Relaxed structures from a DFT study of HexSH adsorbed on TiN(111), with a full layer of O in the places of the next N, and H on one O in three

They can include metastable forms and reference structures, such as a clean host or a free molecule. Learned potentials proposed many of the starting structures, and made any amorphous part.

A slab (C6H21N63O42STi84), relaxed in r2SCAN+rVV10 with the first 84 atoms held:
217
Lattice="13.6884 0 0 -6.8442 11.8545 0 0 0 34" pbc="T T F"
O 4.563 0 5
O 1.629 0.565 5
O 12.385 1.129 5
O 9.452 1.694 5
O 6.518 2.258 5
O 3.585 2.822 5
O 0.652 3.387 5
O -2.281 3.951 5
O 8.474 4.516 5
O 5.541 5.08 5
O 2.607 5.645 5
O -0.326 6.21 5
O -3.259 6.774 5
O 7.496 7.338 5
O 4.563 7.903 5
O 1.63 8.467 5
O -1.304 9.032 5
O -4.237 9.597 5
O 6.518 10.161 5
O 3.585 10.726 5
O 0.652 11.29 5
Ti 9.126 0 5.95
Ti 6.192 0.565 5.95
Ti 3.259 1.129 5.95
Ti 0.326 1.694 5.95
Ti 11.081 2.258 5.95
Ti 8.148 2.822 5.95
Ti 5.215 3.387 5.95
Ti 2.281 3.951 5.95
Ti -0.652 4.516 5.95
Ti 10.103 5.08 5.95
Ti 7.17 5.645 5.95
Ti 4.237 6.21 5.95
Ti 1.304 6.774 5.95
Ti -1.63 7.338 5.95
Ti -4.563 7.903 5.95
Ti 6.192 8.467 5.95
Ti 3.259 9.032 5.95
Ti 0.326 9.597 5.95
Ti -2.607 10.161 5.95
Ti -5.541 10.726 5.95
Ti 5.215 11.29 5.95
N 0 0 7.17
N 10.755 0.565 7.17
N 7.822 1.129 7.17
N 4.889 1.694 7.17
N 1.956 2.258 7.17
N -0.978 2.822 7.17
N 9.777 3.387 7.17
N 6.844 3.951 7.17
N 3.911 4.516 7.17
N 0.978 5.08 7.17
N -1.956 5.645 7.17
N 8.8 6.21 7.17
N 5.867 6.774 7.17
N 2.933 7.338 7.17
N 0 7.903 7.17
N -2.933 8.467 7.17
N 7.822 9.032 7.17
N 4.889 9.597 7.17
N 1.956 10.161 7.17
N -0.978 10.726 7.17
N -3.911 11.29 7.17
Ti 4.563 0 8.389
Ti 1.629 0.565 8.389
Ti 12.385 1.129 8.389
Ti 9.452 1.694 8.389
Ti 6.518 2.258 8.389
Ti 3.585 2.822 8.389
Ti 0.652 3.387 8.389
Ti -2.281 3.951 8.389
Ti 8.474 4.516 8.389
Ti 5.541 5.08 8.389
Ti 2.607 5.645 8.389
Ti -0.326 6.21 8.389
Ti -3.259 6.774 8.389
Ti 7.496 7.338 8.389
Ti 4.563 7.903 8.389
Ti 1.63 8.467 8.389
Ti -1.304 9.032 8.389
Ti -4.237 9.597 8.389
Ti 6.518 10.161 8.389
Ti 3.585 10.726 8.389
Ti 0.652 11.29 8.389
N 9.125 0.001 9.612
N 6.199 0.565 9.612
N 3.261 1.125 9.611
N 0.325 1.695 9.613
N 11.088 2.258 9.613
N 8.15 2.819 9.612
N 5.214 3.389 9.613
N 2.288 3.952 9.613
N -0.649 4.511 9.612
N 10.103 5.082 9.612
N 7.177 5.646 9.613
N 4.239 6.205 9.613
N 1.303 6.775 9.613
N -1.622 7.339 9.613
N -4.561 7.9 9.612
N 6.191 8.469 9.613
N 3.266 9.032 9.613
N 0.328 9.592 9.612
N -2.609 10.163 9.612
N -5.534 10.726 9.613
N 5.217 11.286 9.613
Ti 10.76 0.563 10.834
Ti 4.894 1.691 10.832
Ti 1.961 2.256 10.834
Ti 9.785 3.384 10.833
Ti 6.849 3.952 10.834
Ti 0.984 5.077 10.835
Ti -1.949 5.642 10.832
Ti 5.872 6.77 10.836
Ti 2.938 7.337 10.835
Ti -2.926 8.465 10.832
Ti 7.826 9.032 10.834
Ti 1.962 10.156 10.834
Ti -0.974 10.724 10.832
Ti -6.838 11.851 10.834
Ti 7.827 1.128 10.85
Ti -0.972 2.821 10.851
Ti 3.915 4.515 10.851
Ti 8.805 6.209 10.852
Ti 0.005 7.902 10.853
Ti 4.894 9.595 10.852
Ti -3.905 11.29 10.851
N 1.643 0.553 12.068
N 12.391 1.139 12.068
N 9.445 1.687 12.065
N 6.531 2.248 12.064
N 3.591 2.832 12.068
N 0.644 3.382 12.068
N -2.267 3.941 12.066
N 8.477 4.527 12.065
N 5.537 5.077 12.07
N 2.621 5.635 12.069
N -0.32 6.219 12.069
N -3.264 6.771 12.062
N 7.508 7.328 12.068
N 4.569 7.913 12.069
N 1.622 8.461 12.069
N -1.291 9.021 12.068
N -4.23 9.607 12.067
N 6.511 10.156 12.068
N 3.599 10.714 12.068
N 0.658 11.298 12.066
N -2.29 11.848 12.066
Ti 6.117 0.535 13.244
Ti 3.278 1.206 13.25
Ti 0.393 1.639 13.245
Ti 11.005 2.23 13.25
Ti 8.168 2.899 13.243
Ti 5.28 3.335 13.243
Ti 10.158 5.034 13.238
Ti 1.369 6.719 13.249
Ti 6.259 8.415 13.249
Ti -2.543 10.105 13.248
Ti 2.348 11.8 13.246
Ti 2.206 3.923 13.253
Ti -0.637 4.594 13.251
Ti 7.103 5.622 13.268
Ti 4.256 6.287 13.251
Ti -1.708 7.308 13.255
Ti -4.548 7.973 13.25
Ti 3.183 9.004 13.253
Ti 0.344 9.674 13.251
Ti -5.615 10.698 13.253
Ti 5.234 11.368 13.251
O 10.76 0.563 14.272
O 4.9 1.692 14.269
O 1.963 2.255 14.271
O 9.784 3.385 14.272
O 6.851 3.944 14.271
O 0.983 5.076 14.27
O -1.954 5.638 14.274
O 5.872 6.772 14.271
O 2.94 7.335 14.271
O -2.927 8.464 14.268
O 7.83 9.03 14.268
O 1.961 10.16 14.271
O -0.97 10.724 14.269
O -6.837 11.853 14.27
O 7.826 1.125 14.362
O -0.971 2.817 14.383
O 3.917 4.511 14.382
O 8.812 6.212 14.363
O 0.002 7.899 14.383
O 4.894 9.594 14.382
O -3.903 11.286 14.384
H 7.811 1.114 15.326
H -0.94 2.799 15.345
H 3.919 4.508 15.345
H 8.987 6.267 15.336
H -0.006 7.891 15.345
H 4.896 9.589 15.345
H -3.894 11.273 15.346
H 4.805 0.484 16.449
H 8.016 4.269 16.417
H 6.457 2.351 16.454
H 10.472 4.006 16.553
H 8.958 1.966 16.719
H 0.404 11.801 16.738
S -3.589 6.228 17.189
C 5.208 0.1 17.389
C 6.888 1.99 17.397
C 8.475 3.957 17.359
C 9.919 4.423 17.398
H -1.771 10.871 17.402
C 6.679 0.482 17.511
C 8.344 2.442 17.497
H 9.2 6.58 18.125
H 4.626 0.529 18.209
H 6.311 2.484 18.189
H 7.912 4.443 18.165
H 10.418 4.127 18.323
H 7.085 0.13 18.465
H 8.767 2.111 18.453

A slab (C6H21N63O42STi84), relaxed in r2SCAN+rVV10 with the first 84 atoms held:
217
Lattice="13.6884 0 0 -6.8442 11.8545 0 0 0 34" pbc="T T F"
O 4.563 0 5
O 1.629 0.565 5
O 12.385 1.129 5
O 9.452 1.694 5
O 6.518 2.258 5
O 3.585 2.822 5
O 0.652 3.387 5
O -2.281 3.951 5
O 8.474 4.516 5
O 5.541 5.08 5
O 2.607 5.645 5
O -0.326 6.21 5
O -3.259 6.774 5
O 7.496 7.338 5
O 4.563 7.903 5
O 1.63 8.467 5
O -1.304 9.032 5
O -4.237 9.597 5
O 6.518 10.161 5
O 3.585 10.726 5
O 0.652 11.29 5
Ti 9.126 0 5.95
Ti 6.192 0.565 5.95
Ti 3.259 1.129 5.95
Ti 0.326 1.694 5.95
Ti 11.081 2.258 5.95
Ti 8.148 2.822 5.95
Ti 5.215 3.387 5.95
Ti 2.281 3.951 5.95
Ti -0.652 4.516 5.95
Ti 10.103 5.08 5.95
Ti 7.17 5.645 5.95
Ti 4.237 6.21 5.95
Ti 1.304 6.774 5.95
Ti -1.63 7.338 5.95
Ti -4.563 7.903 5.95
Ti 6.192 8.467 5.95
Ti 3.259 9.032 5.95
Ti 0.326 9.597 5.95
Ti -2.607 10.161 5.95
Ti -5.541 10.726 5.95
Ti 5.215 11.29 5.95
N 0 0 7.17
N 10.755 0.565 7.17
N 7.822 1.129 7.17
N 4.889 1.694 7.17
N 1.956 2.258 7.17
N -0.978 2.822 7.17
N 9.777 3.387 7.17
N 6.844 3.951 7.17
N 3.911 4.516 7.17
N 0.978 5.08 7.17
N -1.956 5.645 7.17
N 8.8 6.21 7.17
N 5.867 6.774 7.17
N 2.933 7.338 7.17
N 0 7.903 7.17
N -2.933 8.467 7.17
N 7.822 9.032 7.17
N 4.889 9.597 7.17
N 1.956 10.161 7.17
N -0.978 10.726 7.17
N -3.911 11.29 7.17
Ti 4.563 0 8.389
Ti 1.629 0.565 8.389
Ti 12.385 1.129 8.389
Ti 9.452 1.694 8.389
Ti 6.518 2.258 8.389
Ti 3.585 2.822 8.389
Ti 0.652 3.387 8.389
Ti -2.281 3.951 8.389
Ti 8.474 4.516 8.389
Ti 5.541 5.08 8.389
Ti 2.607 5.645 8.389
Ti -0.326 6.21 8.389
Ti -3.259 6.774 8.389
Ti 7.496 7.338 8.389
Ti 4.563 7.903 8.389
Ti 1.63 8.467 8.389
Ti -1.304 9.032 8.389
Ti -4.237 9.597 8.389
Ti 6.518 10.161 8.389
Ti 3.585 10.726 8.389
Ti 0.652 11.29 8.389
N 9.124 0.002 9.613
N 6.2 0.565 9.613
N 3.261 1.125 9.612
N 0.324 1.695 9.612
N 11.087 2.258 9.613
N 8.15 2.819 9.612
N 5.214 3.388 9.613
N 2.289 3.951 9.612
N -0.65 4.512 9.612
N 10.103 5.082 9.614
N 7.177 5.645 9.613
N 4.24 6.205 9.611
N 1.303 6.775 9.612
N -1.623 7.339 9.613
N -4.561 7.899 9.613
N 6.192 8.469 9.613
N 3.266 9.032 9.612
N 0.328 9.593 9.612
N -2.608 10.162 9.613
N -5.534 10.726 9.613
N 5.217 11.286 9.612
Ti 10.759 0.562 10.835
Ti 4.895 1.69 10.833
Ti 1.959 2.256 10.833
Ti 9.783 3.385 10.834
Ti 6.85 3.949 10.835
Ti 0.984 5.077 10.833
Ti -1.951 5.644 10.836
Ti 5.873 6.771 10.835
Ti 2.94 7.336 10.831
Ti -2.927 8.463 10.835
Ti 7.827 9.03 10.834
Ti 1.962 10.158 10.832
Ti -0.972 10.725 10.834
Ti -6.838 11.851 10.834
Ti 7.828 1.129 10.852
Ti -0.974 2.822 10.851
Ti 3.917 4.515 10.851
Ti 8.803 6.208 10.852
Ti 0.005 7.902 10.851
Ti 4.894 9.596 10.852
Ti -3.905 11.289 10.851
N 1.642 0.554 12.067
N 12.391 1.139 12.068
N 9.443 1.687 12.069
N 6.531 2.247 12.068
N 3.592 2.832 12.065
N 0.643 3.381 12.065
N -2.269 3.94 12.069
N 8.48 4.526 12.07
N 5.533 5.075 12.068
N 2.621 5.636 12.064
N -0.323 6.219 12.066
N -3.263 6.769 12.071
N 7.51 7.328 12.068
N 4.57 7.912 12.066
N 1.623 8.464 12.061
N -1.291 9.02 12.068
N -4.231 9.606 12.068
N 6.511 10.155 12.068
N 3.599 10.717 12.066
N 0.659 11.298 12.069
N -2.289 11.849 12.066
Ti 3.277 1.205 13.247
Ti 0.392 1.64 13.246
Ti 5.279 3.334 13.247
Ti 2.208 3.925 13.244
Ti 10.169 5.027 13.248
Ti 4.253 6.287 13.25
Ti 1.358 6.726 13.236
Ti -4.544 7.98 13.25
Ti 6.258 8.413 13.248
Ti 3.188 9.006 13.239
Ti -2.542 10.108 13.249
Ti 2.345 11.795 13.249
Ti 6.117 0.537 13.251
Ti 11.004 2.228 13.252
Ti 8.166 2.9 13.252
Ti -0.631 4.593 13.25
Ti 7.093 5.617 13.254
Ti -1.697 7.313 13.27
Ti 0.341 9.665 13.254
Ti -5.615 10.697 13.254
Ti 5.234 11.368 13.25
O 0.009 -0.001 14.271
O 10.762 0.559 14.269
O 4.895 1.692 14.271
O 1.961 2.258 14.268
O 9.785 3.384 14.27
O 6.849 3.947 14.271
O 0.988 5.077 14.272
O -1.948 5.638 14.27
O 5.871 6.772 14.271
O 2.938 7.338 14.277
O -2.929 8.465 14.267
O 7.828 9.028 14.269
O 1.964 10.149 14.273
O -0.971 10.724 14.267
O 7.828 1.123 14.382
O -0.973 2.818 14.382
O 3.911 4.515 14.373
O 8.805 6.206 14.383
O 0.007 7.899 14.363
O 4.894 9.594 14.382
O -3.905 11.284 14.374
H 7.83 1.113 15.344
H -0.982 2.813 15.344
H 3.887 4.477 15.337
H 8.811 6.206 15.345
H 0.15 7.929 15.342
H 4.906 9.601 15.344
H -3.895 11.303 15.338
H 2.282 8.215 16.154
H 1.461 5.761 16.507
H 2.183 1.04 16.578
H 3.948 0.969 16.592
H 4.081 3.491 16.93
H 2.317 3.579 16.861
S 1.368 8.078 17.136
C 3.058 0.951 17.229
H 3.808 6.179 17.16
C 1.676 6.303 17.43
C 3.168 3.471 17.545
H -3.828 11.842 17.744
C 3.076 6.02 17.962
C 3.092 2.105 18.221
H 0.924 6.017 18.17
C 3.213 4.615 18.552
H 3.31 6.756 18.737
H 3.948 1.992 18.895
H 2.198 2.075 18.854
H 4.153 4.554 19.111
H 2.414 4.47 19.29

A slab (C6H21N63O42STi84), relaxed in r2SCAN+rVV10 with the first 84 atoms held:
217
Lattice="13.6884 0 0 -6.8442 11.8545 0 0 0 34" pbc="T T F"
O 4.563 0 5
O 1.629 0.565 5
O 12.385 1.129 5
O 9.452 1.694 5
O 6.518 2.258 5
O 3.585 2.822 5
O 0.652 3.387 5
O -2.281 3.951 5
O 8.474 4.516 5
O 5.541 5.08 5
O 2.607 5.645 5
O -0.326 6.21 5
O -3.259 6.774 5
O 7.496 7.338 5
O 4.563 7.903 5
O 1.63 8.467 5
O -1.304 9.032 5
O -4.237 9.597 5
O 6.518 10.161 5
O 3.585 10.726 5
O 0.652 11.29 5
Ti 9.126 0 5.95
Ti 6.192 0.565 5.95
Ti 3.259 1.129 5.95
Ti 0.326 1.694 5.95
Ti 11.081 2.258 5.95
Ti 8.148 2.822 5.95
Ti 5.215 3.387 5.95
Ti 2.281 3.951 5.95
Ti -0.652 4.516 5.95
Ti 10.103 5.08 5.95
Ti 7.17 5.645 5.95
Ti 4.237 6.21 5.95
Ti 1.304 6.774 5.95
Ti -1.63 7.338 5.95
Ti -4.563 7.903 5.95
Ti 6.192 8.467 5.95
Ti 3.259 9.032 5.95
Ti 0.326 9.597 5.95
Ti -2.607 10.161 5.95
Ti -5.541 10.726 5.95
Ti 5.215 11.29 5.95
N 0 0 7.17
N 10.755 0.565 7.17
N 7.822 1.129 7.17
N 4.889 1.694 7.17
N 1.956 2.258 7.17
N -0.978 2.822 7.17
N 9.777 3.387 7.17
N 6.844 3.951 7.17
N 3.911 4.516 7.17
N 0.978 5.08 7.17
N -1.956 5.645 7.17
N 8.8 6.21 7.17
N 5.867 6.774 7.17
N 2.933 7.338 7.17
N 0 7.903 7.17
N -2.933 8.467 7.17
N 7.822 9.032 7.17
N 4.889 9.597 7.17
N 1.956 10.161 7.17
N -0.978 10.726 7.17
N -3.911 11.29 7.17
Ti 4.563 0 8.389
Ti 1.629 0.565 8.389
Ti 12.385 1.129 8.389
Ti 9.452 1.694 8.389
Ti 6.518 2.258 8.389
Ti 3.585 2.822 8.389
Ti 0.652 3.387 8.389
Ti -2.281 3.951 8.389
Ti 8.474 4.516 8.389
Ti 5.541 5.08 8.389
Ti 2.607 5.645 8.389
Ti -0.326 6.21 8.389
Ti -3.259 6.774 8.389
Ti 7.496 7.338 8.389
Ti 4.563 7.903 8.389
Ti 1.63 8.467 8.389
Ti -1.304 9.032 8.389
Ti -4.237 9.597 8.389
Ti 6.518 10.161 8.389
Ti 3.585 10.726 8.389
Ti 0.652 11.29 8.389
N 9.124 0.001 9.613
N 6.199 0.564 9.613
N 3.261 1.124 9.612
N 0.326 1.695 9.612
N 11.088 2.258 9.612
N 8.149 2.818 9.612
N 5.214 3.388 9.613
N 2.289 3.951 9.613
N -0.649 4.512 9.611
N 10.102 5.082 9.612
N 7.177 5.645 9.613
N 4.239 6.205 9.613
N 1.303 6.776 9.613
N -1.622 7.339 9.612
N -4.561 7.899 9.612
N 6.191 8.469 9.613
N 3.266 9.032 9.613
N 0.329 9.593 9.612
N -2.608 10.162 9.613
N -5.533 10.726 9.613
N 5.217 11.286 9.612
Ti 10.758 0.562 10.832
Ti 4.895 1.69 10.834
Ti 1.961 2.255 10.835
Ti -0.972 2.822 10.85
Ti 9.782 3.382 10.832
Ti 6.849 3.95 10.835
Ti 0.984 5.078 10.833
Ti -1.951 5.643 10.831
Ti 5.873 6.77 10.835
Ti 2.938 7.337 10.834
Ti -2.927 8.464 10.833
Ti 7.826 9.031 10.836
Ti 1.962 10.157 10.836
Ti -0.975 10.723 10.835
Ti -6.838 11.85 10.833
Ti 7.827 1.128 10.851
Ti 3.916 4.515 10.852
Ti 8.805 6.209 10.851
Ti 0.006 7.905 10.85
Ti 4.895 9.596 10.852
Ti -3.905 11.289 10.852
N 1.641 0.554 12.069
N 12.392 1.137 12.062
N 9.444 1.687 12.066
N 6.532 2.247 12.068
N 3.592 2.833 12.069
N 0.645 3.382 12.065
N -2.267 3.943 12.061
N 8.479 4.525 12.066
N 5.534 5.075 12.069
N 2.621 5.635 12.068
N -0.319 6.216 12.066
N -3.268 6.77 12.064
N 7.51 7.327 12.069
N 4.569 7.913 12.068
N 1.621 8.462 12.068
N -1.289 9.023 12.067
N -4.231 9.607 12.07
N 6.512 10.155 12.067
N 3.597 10.715 12.067
N 0.659 11.299 12.07
N -2.29 11.849 12.068
Ti 11.019 2.235 13.242
Ti 8.169 2.899 13.249
Ti 5.281 3.333 13.249
Ti 10.167 5.028 13.237
Ti 1.368 6.722 13.247
Ti -1.701 7.312 13.243
Ti 6.259 8.413 13.248
Ti -2.542 10.107 13.248
Ti 5.233 11.364 13.241
Ti 2.351 11.804 13.248
Ti 6.117 0.536 13.251
Ti 3.277 1.207 13.251
Ti 0.385 1.648 13.251
Ti 2.206 3.924 13.252
Ti -0.633 4.585 13.258
Ti 7.096 5.617 13.255
Ti 4.256 6.287 13.251
Ti -4.544 7.981 13.253
Ti 3.183 9.004 13.252
Ti 0.346 9.674 13.256
Ti -5.619 10.702 13.254
O -0.001 0.002 14.276
O 10.768 0.564 14.277
O 4.896 1.691 14.27
O 1.962 2.255 14.267
O 9.788 3.384 14.268
O 6.854 3.947 14.271
O 0.983 5.08 14.269
O -1.948 5.643 14.259
O 5.874 6.771 14.27
O 2.94 7.335 14.268
O -2.924 8.463 14.269
O 7.829 9.03 14.27
O 1.965 10.161 14.271
O -0.971 10.723 14.271
O 7.828 1.126 14.384
O -0.974 2.825 14.362
O 3.916 4.512 14.382
O 8.811 6.203 14.383
O 0.004 7.897 14.377
O 4.895 9.592 14.382
O -3.906 11.287 14.383
H 7.814 1.119 15.346
H -1.002 2.711 15.346
H 3.911 4.509 15.345
H 8.833 6.178 15.346
H -0.019 7.854 15.34
H 4.898 9.568 15.344
H -3.905 11.285 15.345
H 12.161 0.707 16.265
H 10.158 2.503 16.415
H 10.869 4.675 16.372
H -0.653 6.063 16.486
H -2.944 7.133 16.48
S 12.284 1.668 17.199
C 10.491 2.04 17.345
H 9.449 5.194 17.27
C 10.549 5.151 17.304
C -2.577 6.572 17.346
C -1.052 6.619 17.34
H -0.702 7.656 17.294
H 9.977 1.086 17.468
H -0.623 6.187 18.245
H -2.956 7.087 18.236
C 10.239 2.94 18.546
H -1.654 4.128 18.487
C 10.951 4.29 18.497
H 9.157 3.106 18.606
H 10.734 4.832 19.424
H 10.527 2.408 19.458

A slab (C6H21N63O42STi84), relaxed in rev-vdW-DF2 with the first 84 atoms held:
217
Lattice="13.7076 0 0 -6.8538 11.8711 0 0 0 34.0476" pbc="T T F"
O 4.569 0 5.007
O 1.631 0.566 5.007
O 12.402 1.131 5.007
O 9.465 1.696 5.007
O 6.527 2.261 5.007
O 3.59 2.826 5.007
O 0.653 3.392 5.007
O -2.284 3.956 5.007
O 8.486 4.522 5.007
O 5.549 5.087 5.007
O 2.611 5.653 5.007
O -0.327 6.219 5.007
O -3.264 6.784 5.007
O 7.506 7.348 5.007
O 4.569 7.914 5.007
O 1.632 8.479 5.007
O -1.306 9.045 5.007
O -4.243 9.61 5.007
O 6.527 10.175 5.007
O 3.59 10.741 5.007
O 0.653 11.306 5.007
Ti 9.139 0 5.958
Ti 6.201 0.566 5.958
Ti 3.264 1.131 5.958
Ti 0.327 1.696 5.958
Ti 11.097 2.261 5.958
Ti 8.159 2.826 5.958
Ti 5.222 3.392 5.958
Ti 2.284 3.956 5.958
Ti -0.653 4.522 5.958
Ti 10.117 5.087 5.958
Ti 7.18 5.653 5.958
Ti 4.243 6.219 5.958
Ti 1.306 6.784 5.958
Ti -1.632 7.348 5.958
Ti -4.569 7.914 5.958
Ti 6.201 8.479 5.958
Ti 3.264 9.045 5.958
Ti 0.327 9.61 5.958
Ti -2.611 10.175 5.958
Ti -5.549 10.741 5.958
Ti 5.222 11.306 5.958
N 0 0 7.18
N 10.77 0.566 7.18
N 7.833 1.131 7.18
N 4.896 1.696 7.18
N 1.959 2.261 7.18
N -0.979 2.826 7.18
N 9.791 3.392 7.18
N 6.854 3.956 7.18
N 3.917 4.522 7.18
N 0.979 5.087 7.18
N -1.959 5.653 7.18
N 8.812 6.219 7.18
N 5.875 6.784 7.18
N 2.937 7.348 7.18
N 0 7.914 7.18
N -2.937 8.479 7.18
N 7.833 9.045 7.18
N 4.896 9.61 7.18
N 1.959 10.175 7.18
N -0.979 10.741 7.18
N -3.917 11.306 7.18
Ti 4.569 0 8.401
Ti 1.631 0.566 8.401
Ti 12.402 1.131 8.401
Ti 9.465 1.696 8.401
Ti 6.527 2.261 8.401
Ti 3.59 2.826 8.401
Ti 0.653 3.392 8.401
Ti -2.284 3.956 8.401
Ti 8.486 4.522 8.401
Ti 5.549 5.087 8.401
Ti 2.611 5.653 8.401
Ti -0.327 6.219 8.401
Ti -3.264 6.784 8.401
Ti 7.506 7.348 8.401
Ti 4.569 7.914 8.401
Ti 1.632 8.479 8.401
Ti -1.306 9.045 8.401
Ti -4.243 9.61 8.401
Ti 6.527 10.175 8.401
Ti 3.59 10.741 8.401
Ti 0.653 11.306 8.401
N 9.137 0.001 9.626
N 6.208 0.565 9.626
N 3.266 1.127 9.625
N 0.326 1.697 9.626
N 11.104 2.261 9.626
N 8.162 2.822 9.625
N 5.221 3.394 9.626
N 2.291 3.957 9.626
N -0.65 4.518 9.626
N 10.117 5.089 9.625
N 7.187 5.653 9.626
N 4.245 6.214 9.626
N 1.305 6.785 9.626
N -1.625 7.349 9.626
N -4.567 7.91 9.625
N 6.2 8.48 9.627
N 3.271 9.044 9.626
N 0.329 9.605 9.626
N -2.612 10.177 9.626
N -5.542 10.741 9.626
N 5.224 11.301 9.626
Ti 10.775 0.563 10.849
Ti 4.901 1.693 10.848
Ti 1.964 2.259 10.849
Ti 9.798 3.389 10.848
Ti 6.859 3.956 10.849
Ti 0.985 5.084 10.85
Ti -1.952 5.65 10.847
Ti 2.942 7.347 10.85
Ti -2.931 8.477 10.847
Ti 7.837 9.044 10.849
Ti 1.964 10.171 10.849
Ti -0.975 10.738 10.847
Ti -6.848 11.867 10.849
Ti 7.838 1.13 10.866
Ti -0.974 2.824 10.866
Ti 3.921 4.521 10.867
Ti 8.817 6.217 10.867
Ti 5.88 6.78 10.85
Ti 0.005 7.913 10.868
Ti 4.901 9.608 10.868
Ti -3.911 11.306 10.866
N 1.645 0.554 12.082
N 12.408 1.14 12.083
N 9.458 1.69 12.08
N 6.54 2.251 12.079
N 3.596 2.836 12.082
N 0.645 3.386 12.082
N -2.271 3.946 12.081
N 8.489 4.533 12.08
N 5.544 5.084 12.084
N 2.624 5.642 12.083
N -0.321 6.228 12.084
N -3.269 6.78 12.077
N 7.519 7.338 12.082
N 4.575 7.924 12.084
N 1.624 8.473 12.083
N -1.293 9.034 12.082
N -4.237 9.619 12.082
N 6.52 10.169 12.083
N 3.604 10.729 12.083
N 0.659 11.314 12.08
N -2.294 11.864 12.08
Ti 6.126 0.536 13.262
Ti 3.282 1.207 13.266
Ti 0.393 1.641 13.263
Ti 11.022 2.234 13.268
Ti 8.18 2.902 13.261
Ti 5.287 3.339 13.26
Ti 2.21 3.928 13.269
Ti -0.638 4.6 13.269
Ti 10.172 5.041 13.257
Ti 7.115 5.629 13.283
Ti 4.263 6.295 13.268
Ti 1.37 6.728 13.267
Ti -1.709 7.319 13.271
Ti -4.554 7.982 13.269
Ti 6.267 8.426 13.267
Ti 3.188 9.016 13.27
Ti 0.345 9.687 13.268
Ti -2.548 10.119 13.264
Ti -5.622 10.712 13.269
Ti 5.241 11.383 13.268
Ti 2.351 11.817 13.262
O 10.775 0.564 14.298
O 4.905 1.693 14.295
O 1.966 2.257 14.297
O 9.797 3.39 14.301
O 6.861 3.95 14.298
O 0.985 5.083 14.296
O -1.957 5.647 14.299
O 5.88 6.781 14.298
O 2.944 7.345 14.297
O -2.931 8.475 14.295
O 7.841 9.042 14.295
O 1.964 10.174 14.297
O -0.973 10.739 14.296
O -6.847 11.869 14.296
O 7.837 1.126 14.391
O -0.972 2.822 14.408
O 3.923 4.517 14.408
O 8.823 6.219 14.387
O 0.003 7.91 14.407
O 4.901 9.607 14.407
O -3.911 11.3 14.405
H 7.836 1.113 15.365
H -0.945 2.808 15.38
H 3.922 4.516 15.381
H 8.974 6.251 15.377
H -0.004 7.903 15.38
H 4.903 9.602 15.38
H -3.899 11.288 15.379
H 4.502 0.529 16.55
H 6.22 2.346 16.547
H 7.818 4.224 16.516
H 10.277 3.891 16.702
H 0.099 11.811 16.784
H 8.723 1.894 16.891
S 9.96 6.15 17.286
H -2.082 10.874 17.442
C 4.917 0.094 17.473
C 6.625 1.97 17.505
C 8.257 3.916 17.479
C 9.716 4.348 17.533
C 6.397 0.46 17.588
C 8.087 2.403 17.643
H 9.012 6.555 18.167
H 4.343 0.493 18.324
H 6.033 2.466 18.297
H 7.689 4.434 18.273
H 6.811 0.073 18.536
H 10.194 4.058 18.481
H 8.481 2.079 18.624
